Relaxed point defects in KBa3ZnTa3N8 (P21/c)

Each is one defect in a periodic cell, named by the atoms that it adds and removes. Nearby atoms may have rearranged, and its site needn't be the most stable one. Unless it was free, the lattice is the bulk crystal's, which may come from another functional.

N in place of one Zn atom (Ba24K8N65Ta24Zn7, charge -1), loosely relaxed in r2SCAN:
128
Lattice="11.8592 0 0.001 0 11.9212 0 -0.2414 0 16.3683" pbc="T T T"
N 8.887 3.763 0.111
N 11.786 3.803 0.188
N 11.363 8.525 0.447
N 5.473 8.54 0.597
Ba 4.191 10.971 0.643
Ba 10.411 11.046 0.728
Ba 4.488 5.936 0.914
Ta 7.298 8.803 0.982
N 7.584 10.795 1.088
Ba 10.111 6.331 1.189
Ta 1.233 8.685 1.201
Zn 7.338 3.549 1.27
N 1.474 10.624 1.349
N 0.701 3.698 1.367
N 0.852 4.919 2.021
N 7.411 1.721 2.188
N 2.551 1.199 2.371
N 6.626 4.946 2.43
Ba 4.616 2.785 2.516
Ba 10.311 3.054 2.618
N 7.829 7.891 2.664
Ta 7.243 11.833 2.721
N 1.257 7.914 3.027
Ta 1.481 11.748 2.966
N 11.443 0.48 3.128
N 5.392 11.505 3.244
K 4.054 8.782 3.262
Ta 1.538 6.035 3.397
Ta 7.535 6.161 3.522
K 10.227 8.947 3.57
N 3.458 5.692 3.679
N 9.321 5.416 3.911
N 8.494 11.323 4.168
K 1.546 2.849 4.479
K 7.396 3.043 4.642
N 2.43 11.119 4.604
Ta 10.241 0.167 4.665
Ta 4.239 0.02 4.782
N 4.318 1.961 5.143
N 0.594 5.758 5.104
N 6.44 6.39 5.139
Ta 4.495 6.146 5.327
N 9.844 1.922 5.432
Ta 10.512 5.913 5.423
Ba 6.957 9.092 5.519
Ba 1.185 8.699 5.771
N 11.028 10.895 5.893
N 10.224 7.669 6.024
N 3.967 7.821 6.013
N 5.056 11.111 6.268
N 4.312 4.852 6.792
Ba 7.532 0.409 6.86
Ta 4.526 2.852 6.912
N 10.145 4.804 6.998
Zn 10.136 9.461 6.963
Ba 1.345 0.08 7.137
Ta 10.379 2.821 7.116
Zn 4.162 9.553 7.082
N 0.337 2.557 7.535
Ba 1.562 4.873 7.516
Ba 7.363 5.095 7.466
N 6.275 2.648 7.618
N 8.372 9.834 7.827
N 3.307 2.214 8.224
N 2.547 9.703 8.275
N 9.327 2.095 8.546
N 11.404 9.279 8.583
N 5.486 9.305 8.67
Ba 10.24 6.88 8.836
Ba 4.194 7.038 8.775
Zn 1.587 2.351 9.228
Ta 7.266 9.115 9.22
Zn 7.531 2.489 9.302
Ba 4.481 11.753 9.269
N 7.512 7.141 9.353
Ta 1.201 9.026 9.435
N 1.478 7.042 9.521
Ba 10.139 11.528 9.465
N 0.729 0.824 10.127
N 1.597 4.051 10.3
N 7.347 4.272 10.251
N 6.657 1.099 10.441
Ba 4.69 3.191 10.524
Ba 10.686 2.929 10.827
Ta 7.081 6.022 10.896
N 7.658 10.061 10.933
Ta 1.202 5.757 10.989
N 11.107 5.696 11.21
N 5.149 6.224 11.243
N 1.152 9.851 11.26
Ta 1.432 11.758 11.583
K 3.795 8.872 11.657
Ta 7.445 11.846 11.691
K 10.125 9.022 11.803
N 3.349 0.226 11.855
N 9.252 0.61 12.134
N 8.182 6.478 12.468
N 2.26 6.04 12.63
K 7.531 3.004 12.707
Ta 10.044 5.924 12.844
K 1.833 2.883 12.903
Ta 4.196 5.763 12.907
N 0.449 0.282 13.234
N 4.758 3.908 13.21
N 6.314 11.712 13.292
Ta 4.353 11.76 13.532
Ta 10.404 0.16 13.688
N 10.001 4.18 13.701
Ba 6.771 8.906 13.669
N 10.85 7.221 13.938
Ba 0.965 9.332 14.088
N 3.94 10.048 14.206
N 4.844 6.862 14.299
N 10.127 10.333 14.314
N 4.033 1.079 15.011
Ta 4.355 3.068 14.987
Ba 7.186 5.538 14.976
Ba 1.102 5.805 15.2
Zn 9.893 8.49 15.15
N 10.058 1.274 15.285
Zn 4.005 8.346 15.315
Ta 10.113 3.245 15.442
Ba 7.213 1.053 15.726
N 2.828 3.86 15.707
N 8.096 8.026 15.922
N 5.739 3.437 16.193
Ba 1.367 1.656 16.263
N 2.283 8.032 16.317

N in place of one Zn atom (Ba24K8N65Ta24Zn7, charge -3), loosely relaxed in r2SCAN:
128
Lattice="11.8592 0 0.001 0 11.9212 0 -0.2414 0 16.3683" pbc="T T T"
N 9.349 3.824 0.402
N 11.424 8.649 0.437
N 5.528 8.644 0.486
Ba 4.213 10.89 0.576
Ba 10.442 11.095 0.644
Ba 4.528 6.036 0.906
Ta 7.312 8.847 1.041
Zn 7.541 3.475 1.151
Ba 10.099 6.362 1.218
Ta 1.284 8.748 1.224
N 1.599 10.707 1.328
N 7.67 10.789 1.274
N 0.751 5.659 1.792
N 7.19 1.711 2.096
N 6.739 4.971 2.22
N 2.098 2.794 2.285
Ba 11.374 3.214 2.318
N 1.835 1.537 2.64
Ba 4.654 2.993 2.695
N 7.657 7.962 2.787
Ta 7.128 11.905 2.803
Ta 1.319 11.705 3.019
N 1.414 8.209 3.163
N 5.242 11.524 3.223
N 11.224 11.672 3.238
Ta 1.563 6.28 3.341
K 4.103 8.843 3.271
Ta 7.494 6.154 3.473
K 10.157 9.01 3.499
N 3.526 5.838 3.576
N 9.332 5.551 3.846
K 7.997 3.03 4.333
N 8.272 11.717 4.42
N 2.348 11.189 4.674
Ta 4.17 0.004 4.83
Ta 10.176 0.208 4.804
K 1.585 2.938 4.948
N 0.561 5.778 4.993
N 6.41 6.25 5.116
N 4.24 1.929 5.199
N 10.417 2.093 5.241
Ta 4.452 6.152 5.286
Ta 10.502 5.982 5.37
Ba 6.87 9.042 5.519
Ba 1.117 8.823 5.78
N 10.257 7.739 5.997
N 3.995 7.835 6.015
N 4.995 11.064 6.303
N 10.775 11.113 6.295
N 4.141 4.845 6.734
Ta 4.426 2.873 6.931
N 10.11 4.862 6.934
Ba 7.339 0.379 6.957
Zn 10.044 9.419 7.021
Ta 10.41 2.9 7.062
Zn 4.084 9.522 7.12
Ba 1.3 0.221 7.191
Ba 7.343 5.004 7.411
Ba 1.485 4.999 7.585
N 6.136 2.686 7.705
N 0.245 2.748 7.828
N 8.222 9.742 7.806
N 3.185 2.226 8.22
N 2.396 9.727 8.205
N 9.175 2.178 8.342
N 11.273 9.177 8.724
Ba 4.172 6.966 8.769
N 5.348 9.279 8.779
Ba 10.161 6.818 8.873
Ta 7.16 9.037 9.226
Zn 7.459 2.479 9.298
N 7.39 7.052 9.286
Ba 10.093 11.543 9.289
Ba 4.366 11.741 9.275
Zn 1.558 2.417 9.363
Ta 1.143 9.007 9.454
N 1.482 7.038 9.586
N 0.685 0.797 10.114
N 6.653 0.948 10.278
N 7.357 4.214 10.309
N 1.725 4.08 10.438
Ba 4.608 3.159 10.539
Ba 10.582 2.906 10.745
Ta 7.046 5.981 10.89
N 7.64 9.926 10.933
Ta 1.22 5.772 11.081
N 11.119 5.637 11.243
N 5.114 6.174 11.233
N 1.196 9.84 11.263
K 3.836 8.866 11.616
Ta 7.443 11.749 11.581
Ta 1.404 11.758 11.589
K 10.122 8.945 11.725
N 3.319 0.284 11.845
N 9.256 0.507 11.943
N 8.194 6.567 12.383
N 2.253 6.177 12.715
K 7.383 2.85 12.765
Ta 9.985 5.859 12.843
Ta 4.181 5.778 12.927
K 1.68 2.918 13.124
N 4.637 3.89 13.13
N 0.404 0.258 13.219
N 6.314 11.684 13.189
Ta 4.365 11.767 13.484
Ta 10.332 0.053 13.56
N 9.663 4.108 13.606
Ba 6.848 8.904 13.695
N 10.794 7.047 14.056
Ba 0.961 9.173 14.061
N 3.936 10.053 14.139
N 10.075 10.213 14.165
N 4.951 6.853 14.286
Ta 4.53 3.082 14.942
N 4.152 1.086 14.981
Ba 7.336 5.573 15.036
N 9.752 1.141 15.066
Zn 4.028 8.342 15.229
Zn 9.938 8.461 15.177
Ta 10.077 3.101 15.28
Ba 1.101 5.654 15.476
Ba 7.14 0.832 15.726
N -0.013 3.312 15.766
N 6.177 3.344 15.823
N 3.182 3.944 15.89
N 8.158 8.109 16.013
Ba 1.658 1.553 16.298
N 2.359 8.144 16.336

N in place of one Zn atom (Ba24K8N65Ta24Zn7, charge +2, atomic moments summing to 0.6 μB), loosely relaxed in r2SCAN:
128
Lattice="11.8592 0 0.001 0 11.9212 0 -0.2414 0 16.3683" pbc="T T T"
N 2.841 3.757 0.03
N 9.224 3.833 0.338
N 11.488 8.555 0.353
N 1.573 4.02 0.489
N 5.54 8.539 0.504
Ba 4.301 10.866 0.634
Ba 10.269 10.975 0.68
Ba 4.578 6.099 1.007
Ta 7.32 8.824 1.043
Ta 1.306 8.764 1.183
N 7.501 10.816 1.161
Zn 7.456 3.556 1.303
Ba 10.131 6.435 1.274
N 1.575 10.719 1.376
N 1.306 4.85 1.521
N 7.276 1.742 2.131
N 1.858 1.615 2.378
N 6.63 4.973 2.367
Ba 4.492 2.762 2.546
Ba 10.984 2.974 2.688
N 7.756 7.919 2.749
Ta 7.109 11.901 2.764
N 1.275 7.765 2.921
N 11.193 0.184 3.039
Ta 1.307 11.866 2.963
Ta 1.653 5.889 3.181
N 5.203 11.642 3.165
K 4.027 8.853 3.349
Ta 7.517 6.145 3.533
K 10.196 8.997 3.615
N 3.502 5.715 3.665
N 9.335 5.455 3.845
N 8.261 11.485 4.318
K 7.55 3.003 4.584
N 2.324 11.378 4.62
Ta 10.117 0.149 4.672
N 0.534 5.31 4.67
Ta 4.207 0.056 4.833
K 1.675 2.708 5.004
N 4.381 1.972 5.192
N 6.465 6.317 5.183
N 10.098 1.994 5.289
Ta 10.58 5.836 5.32
Ta 4.52 6.123 5.353
Ba 6.933 9.053 5.582
Ba 1.237 8.779 5.675
N 10.927 10.903 5.909
N 10.548 7.615 5.962
N 3.981 7.795 6.015
N 5.035 11.035 6.242
N 4.261 4.858 6.818
Ba 7.422 0.354 6.945
N 10.149 4.811 6.926
Ta 4.508 2.868 6.97
Zn 10.183 9.411 6.955
Ta 10.384 2.833 7.066
Zn 4.155 9.502 7.106
Ba 1.202 0.058 7.231
Ba 1.505 4.936 7.538
Ba 7.388 5.019 7.507
N 0.287 2.625 7.67
N 6.223 2.647 7.716
N 8.408 9.653 7.859
N 3.256 2.215 8.245
N 2.525 9.7 8.237
N 9.233 2.1 8.416
N 11.405 9.332 8.608
N 5.483 9.264 8.677
Ba 10.222 6.91 8.772
Ba 4.202 6.976 8.819
Zn 1.565 2.395 9.278
Zn 7.491 2.449 9.338
Ta 7.251 9.037 9.259
Ba 4.427 11.717 9.26
N 7.446 7.06 9.417
Ta 1.207 9.03 9.426
Ba 10.09 11.531 9.45
N 1.412 7.037 9.488
N 0.691 0.864 10.184
N 1.602 4.111 10.341
N 6.63 1.028 10.422
N 7.46 4.184 10.356
Ba 4.603 3.097 10.622
Ba 10.574 2.968 10.686
Ta 1.145 5.811 10.991
Ta 7.08 5.921 10.954
N 7.63 10.017 10.97
N 11.042 5.692 11.22
N 1.231 9.889 11.241
N 5.127 5.959 11.261
Ta 1.445 11.793 11.6
K 3.877 8.913 11.651
Ta 7.432 11.819 11.691
K 10.132 8.986 11.751
N 3.355 0.33 11.884
N 9.238 0.618 12.1
N 2.22 6.242 12.615
N 8.13 6.45 12.554
K 7.485 2.944 12.797
K 1.587 2.948 12.917
Ta 4.105 5.768 12.921
Ta 9.982 5.884 12.857
N 0.447 0.212 13.287
N 6.305 11.764 13.318
N 4.255 3.869 13.426
Ta 4.355 11.843 13.545
Ta 10.371 0.154 13.651
Ba 6.864 8.961 13.734
N 9.899 4.146 13.782
N 10.819 7.199 13.907
Ba 0.974 9.375 13.993
N 3.916 10.132 14.198
N 4.855 6.862 14.267
N 10.06 10.333 14.273
N 4.048 1.179 15.072
Ba 7.235 5.608 15.093
Ba 1.074 6.095 15.081
Zn 9.948 8.489 15.126
Ta 4.145 3.137 15.226
Zn 4.032 8.374 15.223
N 10.087 1.301 15.258
Ta 10.276 3.254 15.466
Ba 7.19 1.082 15.763
Ba 1.342 1.072 16.01
N 8.219 8.087 16.046
N 5.747 3.493 16.114
N 0.264 3.561 16.105
N 2.363 8.151 16.307

N in place of one Zn atom (Ba24K8N65Ta24Zn7, charge -2, atomic moments summing to 0.7 μB), loosely relaxed in r2SCAN:
128
Lattice="11.8592 0 0.001 0 11.9212 0 -0.2414 0 16.3683" pbc="T T T"
N 9.343 3.848 0.414
N 11.437 8.658 0.419
N 5.533 8.631 0.48
Ba 4.22 10.871 0.561
Ba 10.4 11.067 0.624
Ba 4.524 6.066 0.926
Ta 7.312 8.853 1.036
Zn 7.549 3.479 1.152
Ba 10.087 6.433 1.181
Ta 1.289 8.744 1.22
N 1.612 10.702 1.336
N 7.638 10.801 1.285
N 0.742 5.666 1.804
N 7.208 1.734 2.123
N 6.707 4.942 2.24
N 2.041 2.742 2.316
Ba 11.218 3.363 2.364
N 1.739 1.54 2.645
Ba 4.69 2.983 2.6
Ta 7.115 0.002 2.809
N 7.688 7.927 2.752
Ta 1.29 11.664 3.032
N 1.401 8.224 3.17
N 5.208 11.584 3.189
N 11.223 11.657 3.211
K 4.094 8.867 3.295
Ta 1.557 6.293 3.351
Ta 7.505 6.128 3.463
K 10.158 9.011 3.511
N 3.514 5.831 3.58
N 9.343 5.506 3.828
K 7.895 3.017 4.44
N 8.262 11.708 4.421
N 2.351 11.203 4.647
Ta 4.182 0.021 4.824
Ta 10.163 0.214 4.79
K 1.566 2.936 4.97
N 0.552 5.773 4.992
N 6.423 6.254 5.104
N 4.24 1.949 5.161
N 10.39 2.098 5.218
Ta 4.462 6.148 5.282
Ta 10.493 5.974 5.365
Ba 6.901 9.016 5.533
Ba 1.126 8.803 5.806
N 10.242 7.736 5.98
N 4.004 7.831 6.01
N 5.012 11.063 6.278
N 10.761 11.12 6.266
N 4.158 4.846 6.733
Ta 4.437 2.872 6.915
N 10.103 4.858 6.931
Ba 7.352 0.353 6.984
Zn 10.05 9.419 7.015
Ta 10.409 2.897 7.054
Zn 4.105 9.523 7.112
Ba 1.293 0.21 7.209
Ba 7.338 5.013 7.425
Ba 1.496 4.997 7.585
N 6.151 2.678 7.679
N 0.254 2.742 7.8
N 8.246 9.733 7.817
N 3.194 2.224 8.201
N 2.422 9.727 8.206
N 9.188 2.167 8.339
N 11.301 9.189 8.682
Ba 4.187 6.966 8.769
N 5.369 9.282 8.761
Ba 10.177 6.825 8.867
Ta 7.174 9.039 9.234
Zn 1.566 2.421 9.35
Zn 7.47 2.478 9.292
N 7.407 7.055 9.304
Ba 10.102 11.541 9.309
Ba 4.375 11.744 9.274
Ta 1.156 9.014 9.447
N 1.487 7.044 9.577
N 0.698 0.804 10.11
N 6.658 0.956 10.28
N 7.364 4.21 10.304
N 1.724 4.089 10.422
Ba 4.618 3.159 10.542
Ba 10.592 2.914 10.744
Ta 7.055 5.973 10.897
N 7.646 9.937 10.938
Ta 1.221 5.781 11.072
N 11.123 5.649 11.244
N 5.121 6.154 11.235
N 1.184 9.852 11.255
K 3.836 8.87 11.599
Ta 1.41 11.767 11.588
Ta 7.45 11.76 11.585
K 10.122 8.943 11.728
N 3.328 0.276 11.838
N 9.263 0.521 11.953
N 8.197 6.54 12.405
N 2.246 6.187 12.713
K 7.393 2.869 12.774
Ta 4.17 5.778 12.922
Ta 9.999 5.856 12.855
K 1.699 2.928 13.082
N 0.422 0.29 13.225
N 4.565 3.884 13.159
N 6.319 11.69 13.192
Ta 4.369 11.76 13.479
Ta 10.35 0.071 13.563
N 9.712 4.102 13.625
Ba 6.836 8.901 13.68
Ba 0.971 9.141 14.04
N 10.807 7.047 14.066
N 3.948 10.042 14.133
N 10.097 10.229 14.158
N 4.942 6.831 14.298
N 4.15 1.071 14.985
Ta 4.517 3.066 14.974
Ba 7.325 5.579 15.041
N 9.776 1.146 15.087
Zn 9.945 8.482 15.146
Zn 4.027 8.331 15.218
Ta 10.086 3.105 15.309
Ba 1.121 5.62 15.49
Ba 7.149 0.826 15.715
N 6.186 3.323 15.82
N -0.026 3.312 15.871
N 3.189 3.877 15.999
N 8.171 8.152 16
Ba 1.62 1.501 16.245
N 2.366 8.135 16.34

N in place of one Ta atom (Ba24K8N65Ta23Zn8, charge +2), loosely relaxed in r2SCAN:
128
Lattice="11.8592 0 0.001 0 11.9212 0 -0.2414 0 16.3683" pbc="T T T"
N 9.084 3.683 0.006
N 11.434 8.634 0.547
N 5.509 8.659 0.502
Ba 10.248 11.005 0.61
Ba 4.355 11.019 0.675
Ba 4.369 6.253 0.998
Ba 10.373 6.23 1.091
Ta 1.358 8.878 1.113
Zn 1.539 3.426 1.17
Ta 7.252 8.891 1.186
N 7.499 10.898 1.229
N 1.585 10.857 1.256
Zn 7.776 3.663 1.466
N 1.055 5.18 1.814
N 6.74 5.186 1.947
N 1.766 1.824 2.234
N 7.57 1.885 2.233
Ba 4.658 2.882 2.482
Ba 10.672 2.89 2.627
Ta 1.296 0.082 2.817
Ta 7.216 0.111 2.822
N 1.73 8.019 2.876
N 7.439 8.066 2.99
N 5.276 0.088 3.071
N 11.205 0.088 3.093
Ta 1.703 6.138 3.331
Ta 7.516 6.165 3.399
K 4.277 8.955 3.489
K 10.05 9.029 3.473
N 3.526 5.513 3.704
N 9.39 5.596 3.675
N 2.348 11.478 4.404
N 8.266 11.542 4.416
Ta 4.219 0.132 4.739
Ta 10.135 0.177 4.758
K 1.733 3.057 4.782
K 7.498 2.96 4.858
N 0.551 5.938 4.92
N 6.508 5.929 5.065
N 10.191 2.068 5.192
N 4.253 1.994 5.28
Ta 10.483 6.035 5.301
Ta 4.552 5.971 5.351
Ba 1.13 8.855 5.609
Ba 7.039 8.819 5.747
N 4.174 7.699 5.966
N 10.17 7.772 5.955
N 5.011 10.937 6.037
N 10.895 11.041 6.127
N 4.171 4.812 6.892
N 10.191 4.88 6.861
Ba 1.417 0.242 7.027
Ta 10.432 2.896 6.988
Zn 4.164 9.421 6.999
Ta 4.476 2.845 7.063
Zn 10.135 9.473 7.062
Ba 7.253 0.177 7.154
Ba 1.44 5.048 7.544
N 0.331 2.657 7.629
Ba 7.447 4.989 7.583
N 6.252 2.679 7.656
N 2.459 9.681 7.982
N 8.443 9.596 8.151
N 9.238 2.217 8.304
N 3.339 2.102 8.415
N 5.465 9.188 8.584
N 11.411 9.243 8.698
Ba 10.135 6.96 8.818
Ba 4.274 6.846 8.857
Zn 1.576 2.417 9.289
Zn 7.518 2.413 9.286
Ta 1.305 9.014 9.345
Ba 10.286 11.67 9.267
Ta 7.135 8.979 9.404
Ba 4.227 11.501 9.387
N 1.574 7.047 9.545
N 7.348 7.005 9.59
N 6.689 0.781 10.068
N 0.724 0.889 10.253
N 1.42 4.124 10.341
N 7.497 4.079 10.398
Ba 10.6 3.068 10.637
Ba 4.675 2.91 10.721
Ta 1.158 5.844 11.039
Ta 7.073 5.774 11.094
N 1.655 9.926 11.092
N 7.141 9.84 11.224
N 11.066 5.993 11.323
N 5.126 5.667 11.422
Ta 7.369 11.745 11.542
K 9.777 8.837 11.639
Ta 1.499 11.784 11.626
N 9.272 0.275 11.837
K 4.127 8.801 11.849
N 3.336 0.549 11.973
N 2.226 6.09 12.703
N 8.133 6.179 12.722
K 7.682 2.879 12.841
K 1.544 2.97 12.929
Ta 10.038 5.747 12.983
Ta 4.095 5.611 13.099
N 6.361 0.272 13.191
N 0.377 11.82 13.259
N 10.25 3.856 13.424
Ta 10.276 11.803 13.495
Ta 4.442 0.23 13.552
N 4.191 3.702 13.767
Ba 0.855 8.977 13.759
Ba 6.894 9.257 13.994
N 9.903 10.075 14.15
N 4.741 6.939 14.267
N 4.128 10.442 14.325
N 10.749 6.831 14.366
N 9.854 1.096 14.993
N 4.111 1.591 15.02
N 4.195 3.044 15.026
Ta 10.245 3.019 15.203
Zn 4.003 8.545 15.201
Ba 1.162 5.712 15.279
Ba 7.095 5.771 15.317
Zn 9.933 8.396 15.26
Ba 1.408 0.891 15.654
Ba 7.095 1.279 15.825
N 0.123 3.181 15.955
N 5.024 3.585 16.069
N 2.246 8.249 16.074
N 3.479 3.73 16.153
N 8.209 8.159 16.26

N in place of one Ta atom (Ba24K8N65Ta23Zn8, charge +4), loosely relaxed in r2SCAN:
128
Lattice="11.8592 0 0.001 0 11.9212 0 -0.2414 0 16.3683" pbc="T T T"
N 2.619 8.418 0.044
N 3.354 3.604 0.268
N 9.332 3.832 0.269
N 11.518 8.513 0.364
Ba 10.124 10.82 0.444
N 5.557 8.598 0.545
Ba 4.324 10.891 0.644
Zn 1.618 3.891 0.958
Ba 4.476 6.233 1.057
Ta 7.33 8.806 1.117
Zn 7.603 3.478 1.166
Ba 10.271 6.294 1.217
Ta 1.255 8.853 1.259
N 7.542 10.795 1.267
N 1.239 10.963 1.503
N 6.759 5.007 2.124
N 7.557 1.739 2.249
N 0.54 11.728 2.24
N 0.696 4.857 2.289
Ba 10.54 3.036 2.617
Ba 4.87 3.132 2.566
N 7.734 7.904 2.839
N 11.296 11.608 2.847
Ta 7.252 11.898 2.845
N 1.408 1.384 2.857
N 1.352 7.905 2.971
N 5.322 11.618 3.199
N 2.428 1.05 3.343
Ta 1.567 6.033 3.508
Ta 7.581 6.067 3.455
K 4.198 8.895 3.482
K 10.277 8.87 3.537
N 9.412 5.391 3.834
N 3.466 5.57 3.759
N 8.391 11.413 4.413
Ta 4.021 0.339 4.461
Ta 10.264 0.061 4.61
K 7.617 2.958 4.785
K 1.505 3.055 5.053
N 6.484 6.096 5.081
N 0.599 5.903 5.195
N 4.674 1.945 5.264
N 10.294 1.868 5.284
Ta 10.483 5.92 5.434
Ta 4.537 6.052 5.383
Ba 7.265 8.782 5.643
N 3.441 10.934 5.629
N 11.135 10.829 5.769
Ba 1.256 8.652 5.853
N 10.068 7.657 6.019
N 4.096 7.763 6.03
N 4.287 4.851 6.917
Zn 10.279 9.465 6.945
Zn 4.111 9.624 6.949
Ba 7.387 0.279 7.026
Ta 4.541 2.865 7.037
N 10.126 4.755 6.963
Ta 10.409 2.774 7.085
Ba 1.35 0.038 7.337
Ba 7.377 5.005 7.553
Ba 1.538 4.936 7.693
N 0.279 2.589 7.752
N 6.213 2.609 7.83
N 5.771 9.755 8.024
N 8.678 9.761 8.035
N 3.242 2.165 8.241
N 9.197 2.005 8.369
N 11.631 9.288 8.42
N 2.782 9.595 8.493
Ba 10.18 6.977 8.828
Ba 4.306 7.158 8.769
Ta 7.234 9.207 9.118
Zn 1.58 2.38 9.349
N 7.262 7.215 9.322
Zn 7.524 2.484 9.401
Ba 4.457 11.785 9.417
Ta 1.288 8.972 9.479
Ba 10.236 11.53 9.483
N 1.524 6.997 9.557
N 0.776 0.808 10.196
N 7.481 4.325 10.298
N 1.608 4.08 10.412
N 6.583 1.197 10.575
Ba 4.615 3.242 10.608
Ba 10.562 2.978 10.746
Ta 7.06 6.053 10.92
N 7.337 10.087 10.882
Ta 1.165 5.791 11.05
N 11.055 5.729 11.203
N 1.122 9.831 11.275
N 5.14 6.052 11.356
Ta 1.46 11.716 11.632
K 3.825 8.852 11.72
K 9.937 8.939 11.718
Ta 7.409 11.859 11.691
N 3.371 0.187 11.916
N 9.294 0.481 11.991
N 8.16 6.582 12.482
N 2.205 6.212 12.696
K 7.306 3.011 12.809
Ta 9.96 5.841 12.819
K 1.667 2.914 12.917
Ta 4.099 5.756 13.014
N 0.469 0.16 13.31
N 6.374 11.738 13.357
N 4.257 3.87 13.462
Ta 10.379 0.033 13.576
N 9.792 4.038 13.555
Ta 4.416 11.78 13.561
Ba 6.826 8.954 13.747
N 10.851 6.998 14.019
Ba 0.939 9.205 13.951
N 4.014 10.066 14.214
N 10.073 10.188 14.179
N 4.778 6.777 14.46
N 4.074 1.065 15.083
Ba 7.246 5.606 15.148
Ba 1.116 5.959 15.119
Zn 9.936 8.34 15.078
N 10.038 1.159 15.154
Ta 4.344 3.026 15.263
Ta 10.219 3.148 15.264
Zn 4.041 8.393 15.266
Ba 7.253 0.943 15.718
Ba 1.303 1.078 15.743
N 0.16 3.443 15.82
N 6.062 3.262 15.976
N 8.249 8.175 16.095

N in place of one Ta atom (Ba24K8N65Ta23Zn8, charge -2), loosely relaxed in r2SCAN:
128
Lattice="11.8592 0 0.001 0 11.9212 0 -0.2414 0 16.3683" pbc="T T T"
N 9.264 3.778 0.084
N 3.399 3.622 0.336
N 5.595 8.498 0.375
N 11.522 8.652 0.446
Ba 4.386 10.902 0.561
Ba 10.224 10.912 0.601
Ba 10.581 6.134 0.963
Ta 1.409 8.865 1.11
Zn 1.604 3.535 1.167
Zn 7.611 3.5 1.173
Ba 4.337 6.276 1.237
Ta 7.266 8.831 1.17
N 1.665 10.84 1.249
N 7.448 10.824 1.278
N 6.767 5.077 2.032
N 1.47 1.788 2.194
N 7.702 1.805 2.235
N 0.843 4.984 2.244
Ba 10.613 2.853 2.475
Ba 4.783 3.01 2.621
Ta 1.223 0.033 2.803
Ta 7.199 0.096 2.831
N 1.683 7.976 2.873
N 5.234 0.195 3.019
N 7.356 8.025 2.987
N 11.131 11.817 3.053
Ta 7.559 6.13 3.394
K 10.069 8.932 3.356
Ta 1.644 6.129 3.506
K 4.224 9.061 3.533
N 9.474 5.673 3.63
N 3.495 5.527 3.833
N 2.309 11.518 4.407
N 8.237 11.533 4.459
Ta 4.168 0.217 4.685
Ta 10.134 0.162 4.727
K 1.558 3.025 4.696
K 7.615 2.983 4.804
N 10.287 2.063 5.124
N 6.546 5.88 5.063
N 0.597 6.11 5.159
N 4.13 2.062 5.299
Ta 10.486 6.095 5.298
Ta 4.603 6.032 5.399
Ba 7.083 8.831 5.71
Ba 1.121 8.942 5.675
N 10.087 7.833 5.903
N 5.003 11.004 5.921
N 4.312 7.805 5.969
N 10.978 11.087 6.085
N 10.12 4.895 6.797
Ta 10.373 2.91 6.936
N 4.236 4.928 6.97
Zn 4.229 9.586 7.031
Zn 10.137 9.559 6.981
Ba 7.206 0.201 7.132
Ba 1.447 0.319 7.1
Ta 4.4 2.934 7.079
Ba 7.405 4.942 7.582
Ba 1.474 4.979 7.614
N 6.132 2.618 7.713
N 0.183 2.646 7.762
N 2.522 9.745 8.025
N 8.482 9.77 8.028
N 9.063 2.25 8.133
N 3.167 2.3 8.382
N 11.422 9.366 8.594
N 5.56 9.451 8.593
Ba 10.168 7.023 8.696
Ba 4.278 7.124 8.806
Ba 10.268 11.776 9.213
Zn 7.351 2.45 9.332
Ta 1.271 9.068 9.32
Ta 7.266 9.097 9.33
Zn 1.437 2.447 9.409
N 1.397 7.092 9.413
N 7.545 7.143 9.379
Ba 4.345 11.772 9.459
N 6.847 0.712 10.078
N 0.786 0.784 10.228
N 7.668 4.139 10.339
N 1.384 4.143 10.471
Ba 10.338 3.175 10.599
Ba 4.204 3.609 10.879
N 5.305 5.89 10.877
Ta 7.163 5.9 10.905
Ta 0.9 5.949 10.992
N 10.767 5.996 11.202
N 1.433 9.809 11.163
N 7.584 9.844 11.166
K 10.156 8.928 11.545
Ta 1.504 11.676 11.633
Ta 7.546 11.734 11.571
N 9.386 0.462 11.907
N 3.368 0.337 11.955
K 3.865 7.882 12.09
N 1.645 6.528 12.597
K 7.355 3.003 12.842
N 7.972 6.323 12.755
K 1.303 2.901 12.877
Ta 9.875 5.797 12.952
N 6.418 0.021 13.19
N 0.449 11.858 13.303
N 10.014 3.881 13.361
Ta 4.482 11.759 13.49
Ta 10.365 11.86 13.541
N 4.225 5.599 13.664
N 4.105 4.258 13.75
Ba 0.878 8.912 13.823
Ba 7.081 9.043 13.771
N 4.262 9.976 14.107
N 9.889 10.128 14.151
N 10.681 6.806 14.345
N 4.452 6.271 14.767
N 4.083 1.045 14.997
Ba 1.514 5.648 15
N 10.07 1.11 15.096
Ta 10.259 3.104 15.162
Zn 4.089 8.289 15.167
Zn 9.961 8.389 15.222
Ta 4.325 3.014 15.355
Ba 7.119 5.722 15.377
Ba 1.334 0.99 15.749
Ba 7.323 0.955 15.699
N 0.146 3.392 15.843
N 6.061 3.199 15.99
N 2.353 8.187 16.153
N 8.319 8.172 16.325
